Relaxed structures: FrVN2

In FrVN2, one V atom in 8 was replaced by Nb or Ta. All runs used one cell of 32 atoms, in which the atoms and the lattice relaxed.

FrVN2 (Fd-3m), relaxed in HSE06:
{"group": "Fd-3m", "origin": 2, "cell": {"a": 8.323}, "sites": [["Fr", "8b", 0.125, 0.125, 0.625], ["N", "16c", 0, 0, 0], ["V", "8a", 0.125, 0.125, 0.125]]}

FrVN2 (Fd-3m), relaxed in PBEsol:
{"group": "Fd-3m", "origin": 2, "cell": {"a": 8.329}, "sites": [["Fr", "8b", 0.125, 0.125, 0.625], ["N", "16c", 0, 0, 0], ["V", "8a", 0.125, 0.125, 0.125]]}

FrVN2 (Fd-3m), relaxed in r2SCAN:
{"group": "Fd-3m", "origin": 2, "cell": {"a": 8.374}, "sites": [["Fr", "8b", 0.125, 0.125, 0.625], ["N", "16c", 0, 0, 0], ["V", "8a", 0.125, 0.125, 0.125]]}

FrVN2 (Fd-3m), relaxed in r2SCAN+SOC:
{"group": "Fd-3m", "origin": 2, "cell": {"a": 8.373}, "sites": [["Fr", "8b", 0.125, 0.125, 0.625], ["N", "16c", 0, 0, 0], ["V", "8a", 0.125, 0.125, 0.125]]}

Nb substituting for V in FrVN2 (Fd-3m), 1 in 8, relaxed in HSE06:
{"group": "P-43m", "cell": {"a": 8.39}, "sites": [["Fr", "1b", 0.5, 0.5, 0.5], ["Fr", "3d", 0, 0, 0.5], ["Fr", "4e", 0.2524, 0.2524, 0.7476], ["N", "4e", 0.1323, 0.1323, 0.1323], ["N", "12i", 0.127, 0.3773, 0.3773], ["Nb", "1a", 0, 0, 0], ["V", "3c", 0, 0.5, 0.5], ["V", "4e", 0.2549, 0.2549, 0.2549]]}

Nb substituting for V in FrVN2 (Fd-3m), 1 in 8, relaxed in PBEsol:
{"group": "P-43m", "cell": {"a": 8.395}, "sites": [["Fr", "1b", 0.5, 0.5, 0.5], ["Fr", "3d", 0, 0, 0.5], ["Fr", "4e", 0.252, 0.252, 0.748], ["N", "4e", 0.1322, 0.1322, 0.1322], ["N", "12i", 0.1272, 0.3774, 0.3774], ["Nb", "1a", 0, 0, 0], ["V", "3c", 0, 0.5, 0.5], ["V", "4e", 0.255, 0.255, 0.255]]}

Nb substituting for V in FrVN2 (Fd-3m), 1 in 8, relaxed in r2SCAN:
{"group": "P-43m", "cell": {"a": 8.44}, "sites": [["Fr", "1b", 0.5, 0.5, 0.5], ["Fr", "3d", 0, 0, 0.5], ["Fr", "4e", 0.2521, 0.2521, 0.7479], ["N", "4e", 0.1321, 0.1321, 0.1321], ["N", "12i", 0.1271, 0.3773, 0.3773], ["Nb", "1a", 0, 0, 0], ["V", "3c", 0, 0.5, 0.5], ["V", "4e", 0.2548, 0.2548, 0.2548]]}

Nb substituting for V in FrVN2 (Fd-3m), 1 in 8, relaxed in r2SCAN+SOC:
{"group": "P-43m", "cell": {"a": 8.439}, "sites": [["Fr", "1b", 0.5, 0.5, 0.5], ["Fr", "3d", 0, 0, 0.5], ["Fr", "4e", 0.2522, 0.2522, 0.7478], ["N", "4e", 0.1321, 0.1321, 0.1321], ["N", "12i", 0.1271, 0.3773, 0.3773], ["Nb", "1a", 0, 0, 0], ["V", "3c", 0, 0.5, 0.5], ["V", "4e", 0.2548, 0.2548, 0.2548]]}

Ta substituting for V in FrVN2 (Fd-3m), 1 in 8, relaxed in HSE06:
{"group": "P-43m", "cell": {"a": 8.392}, "sites": [["Fr", "1b", 0.5, 0.5, 0.5], ["Fr", "3d", 0, 0, 0.5], ["Fr", "4e", 0.2525, 0.2525, 0.7475], ["N", "4e", 0.1325, 0.1325, 0.1325], ["N", "12i", 0.1272, 0.3774, 0.3774], ["Ta", "1a", 0, 0, 0], ["V", "3c", 0, 0.5, 0.5], ["V", "4e", 0.255, 0.255, 0.255]]}

Ta substituting for V in FrVN2 (Fd-3m), 1 in 8, relaxed in PBEsol:
{"group": "P-43m", "cell": {"a": 8.396}, "sites": [["Fr", "1b", 0.5, 0.5, 0.5], ["Fr", "3d", 0, 0, 0.5], ["Fr", "4e", 0.2522, 0.2522, 0.7478], ["N", "4e", 0.1321, 0.1321, 0.1321], ["N", "12i", 0.1273, 0.3774, 0.3774], ["Ta", "1a", 0, 0, 0], ["V", "3c", 0, 0.5, 0.5], ["V", "4e", 0.255, 0.255, 0.255]]}

Ta substituting for V in FrVN2 (Fd-3m), 1 in 8, relaxed in r2SCAN:
{"group": "P-43m", "cell": {"a": 8.439}, "sites": [["Fr", "1b", 0.5, 0.5, 0.5], ["Fr", "3d", 0, 0, 0.5], ["Fr", "4e", 0.2524, 0.2524, 0.7476], ["N", "4e", 0.1319, 0.1319, 0.1319], ["N", "12i", 0.1271, 0.3773, 0.3773], ["Ta", "1a", 0, 0, 0], ["V", "3c", 0, 0.5, 0.5], ["V", "4e", 0.2547, 0.2547, 0.2547]]}

Ta substituting for V in FrVN2 (Fd-3m), 1 in 8, relaxed in r2SCAN+SOC:
{"group": "P-43m", "cell": {"a": 8.437}, "sites": [["Fr", "1b", 0.5, 0.5, 0.5], ["Fr", "3d", 0, 0, 0.5], ["Fr", "4e", 0.2525, 0.2525, 0.7475], ["N", "4e", 0.1318, 0.1318, 0.1318], ["N", "12i", 0.1271, 0.3773, 0.3773], ["Ta", "1a", 0, 0, 0], ["V", "3c", 0, 0.5, 0.5], ["V", "4e", 0.2547, 0.2547, 0.2547]]}
